Relaxed structures: Fm-3m Pt(111) on Fm-3m Au(111)

13 cells of Pt(111) on 12 of Au(111), with [3-41] along [1-21]; the film is strained by +0.4% and +0.4% in the plane and −0.3% along its normal. The learned potential PET-MAD placed the film on the substrate, for up to three pairs of terminations. DFT then relaxed up to 6 Å on each side of the interface, with the rest of the substrate held and the rest of the film rigid, and the same atoms of each slab alone.

The strained slab of Fm-3m Pt(111) alone (Pt78), relaxed in r2SCAN+rVV10:
78
Lattice="0 10.0714 0 -8.722 -5.0357 0 0 0 25.6" pbc="T T F"
Pt -8.251 -3.286 7.164
Pt -5.567 -2.511 7.163
Pt -7.579 -0.575 7.163
Pt -4.895 0.2 7.163
Pt -2.212 0.975 7.164
Pt -6.907 2.136 7.162
Pt -4.224 2.912 7.162
Pt -1.541 3.687 7.163
Pt -6.238 4.849 7.162
Pt -3.554 5.624 7.162
Pt -0.87 6.397 7.163
Pt -2.883 8.334 7.163
Pt -0.2 9.109 7.164
Pt -7.128 -2.131 9.443
Pt -4.445 -1.356 9.443
Pt -1.762 -0.58 9.443
Pt -6.456 0.582 9.442
Pt -3.775 1.357 9.443
Pt -1.091 2.132 9.443
Pt -8.469 2.519 9.443
Pt -5.786 3.293 9.442
Pt -3.103 4.069 9.442
Pt -0.418 4.843 9.443
Pt -7.8 5.23 9.443
Pt -5.116 6.003 9.442
Pt -2.432 6.78 9.443
Pt -6.678 -3.681 11.681
Pt -8.691 -1.744 11.681
Pt -6.008 -0.97 11.681
Pt -3.325 -0.195 11.681
Pt -0.641 0.581 11.681
Pt -8.021 0.968 11.681
Pt -5.338 1.742 11.682
Pt -2.653 2.516 11.681
Pt -7.35 3.68 11.682
Pt -4.665 4.453 11.682
Pt -1.981 5.229 11.681
Pt -3.994 7.164 11.681
Pt -1.312 7.941 11.681
Pt -8.241 -3.294 13.92
Pt -5.558 -2.519 13.92
Pt -7.57 -0.582 13.92
Pt -4.887 0.193 13.92
Pt -2.203 0.967 13.92
Pt -6.899 2.13 13.92
Pt -4.216 2.904 13.92
Pt -1.532 3.679 13.92
Pt -6.229 4.841 13.92
Pt -3.545 5.616 13.92
Pt -0.861 6.39 13.92
Pt -2.874 8.327 13.92
Pt -0.19 9.102 13.92
Pt -7.125 -2.132 16.159
Pt -4.442 -1.358 16.159
Pt -1.758 -0.583 16.159
Pt -6.455 0.579 16.159
Pt -3.771 1.354 16.159
Pt -1.087 2.128 16.159
Pt -8.467 2.516 16.159
Pt -5.784 3.291 16.159
Pt -3.1 4.065 16.159
Pt -0.416 4.84 16.159
Pt -7.796 5.227 16.159
Pt -5.113 6.002 16.159
Pt -2.429 6.777 16.159
Pt -6.683 -3.682 18.438
Pt -8.696 -1.745 18.438
Pt -6.012 -0.971 18.438
Pt -3.328 -0.196 18.438
Pt -0.645 0.579 18.438
Pt -8.025 0.966 18.438
Pt -5.341 1.741 18.438
Pt -2.657 2.516 18.438
Pt -7.354 3.678 18.438
Pt -4.67 4.453 18.438
Pt -1.986 5.227 18.438
Pt -3.999 7.164 18.438
Pt -1.315 7.939 18.438
